Relaxed structures: Fm-3m Cu(110) on F-43m ZrCoBi(110)

3 cells of Cu(110) on 1 of ZrCoBi(110), with [1-1-2] along [1-10]; the film is strained by −0.2% and −0.2% in the plane and +0.4% along its normal. The learned potential PET-MAD placed the film on the substrate, for up to three pairs of terminations. DFT then relaxed up to 6 Å on each side of the interface, with the rest of the substrate held and the rest of the film rigid, and the same atoms of each slab alone.

The interface (Bi11Co11Cu30Zr11), relaxed in r2SCAN+rVV10:
63
Lattice="4.361 0 0 0 6.1675 0 0 0 50.4" pbc="T T F"
Bi 4.358 3.041 7.615
Zr 4.358 6.137 7.989
Co 2.177 4.608 8.053
Zr 2.18 3.105 9.944
Co 4.358 1.503 9.99
Bi 2.178 0.031 10.09
Bi 4.36 3.071 12.172
Co 2.179 4.622 12.219
Zr 0 6.151 12.222
Bi 2.18 0 14.366
Co 0 1.542 14.366
Zr 2.18 3.084 14.366
Zr 0 0 16.547
Bi 0 3.084 16.547
Co 2.18 4.626 16.547
Bi 2.18 0 18.727
Co 0 1.542 18.727
Zr 2.18 3.084 18.727
Zr 0 0 20.908
Bi 0 3.084 20.908
Co 2.18 4.626 20.908
Bi 2.18 0 23.088
Co 0 1.542 23.088
Zr 2.18 3.084 23.088
Bi 0.001 3.09 25.245
Zr 0.003 0.003 25.28
Co 2.18 4.631 25.275
Co 0.005 1.536 27.412
Zr 2.181 3.09 27.397
Bi 2.185 0.018 27.485
Bi 4.353 3.136 29.477
Co 2.203 4.72 29.657
Zr 4.359 0.026 29.764
Cu 2.26 0.052 31.619
Cu 3.707 2.059 31.728
Cu 0.885 4.176 31.72
Cu 0.085 0.044 32.87
Cu 1.542 2.091 32.899
Cu 3.024 4.165 32.86
Cu 2.268 0.053 34.149
Cu 3.715 2.106 34.163
Cu 0.817 4.156 34.164
Cu 0.09 0.047 35.403
Cu 1.537 2.103 35.415
Cu 2.992 4.163 35.399
Cu 2.272 0.044 36.655
Cu 3.721 2.103 36.66
Cu 0.815 4.158 36.663
Cu 0.09 0.045 37.92
Cu 1.544 2.101 37.92
Cu 2.997 4.157 37.92
Cu 2.271 0.046 39.16
Cu 3.724 2.101 39.16
Cu 0.817 4.157 39.16
Cu 0.091 0.048 40.4
Cu 1.545 2.104 40.4
Cu 2.999 4.16 40.4
Cu 2.27 0.046 41.697
Cu 3.724 2.102 41.697
Cu 0.817 4.158 41.697
Cu 0.089 0.045 42.838
Cu 1.542 2.101 42.838
Cu 2.996 4.157 42.838

The strained slab of Fm-3m Cu(110) alone (Cu30), relaxed in r2SCAN+rVV10:
30
Lattice="4.361 0 0 0 6.1675 0 0 0 25.6" pbc="T T F"
Cu 2.272 0.05 7.222
Cu 3.726 2.105 7.222
Cu 0.821 4.16 7.222
Cu 0.091 0.049 8.358
Cu 1.546 2.105 8.36
Cu 3.001 4.161 8.358
Cu 2.272 0.048 9.671
Cu 3.726 2.104 9.671
Cu 0.819 4.16 9.671
Cu 0.091 0.047 10.911
Cu 1.545 2.103 10.912
Cu 2.999 4.159 10.911
Cu 2.271 0.046 12.168
Cu 3.725 2.102 12.168
Cu 0.818 4.158 12.168
Cu 0.091 0.046 13.425
Cu 1.544 2.102 13.425
Cu 2.998 4.158 13.425
Cu 2.272 0.047 14.665
Cu 3.725 2.102 14.665
Cu 0.818 4.158 14.665
Cu 0.092 0.049 15.904
Cu 1.546 2.105 15.904
Cu 3 4.161 15.904
Cu 2.271 0.047 17.201
Cu 3.725 2.103 17.201
Cu 0.818 4.159 17.201
Cu 0.09 0.046 18.342
Cu 1.543 2.102 18.342
Cu 2.997 4.158 18.342
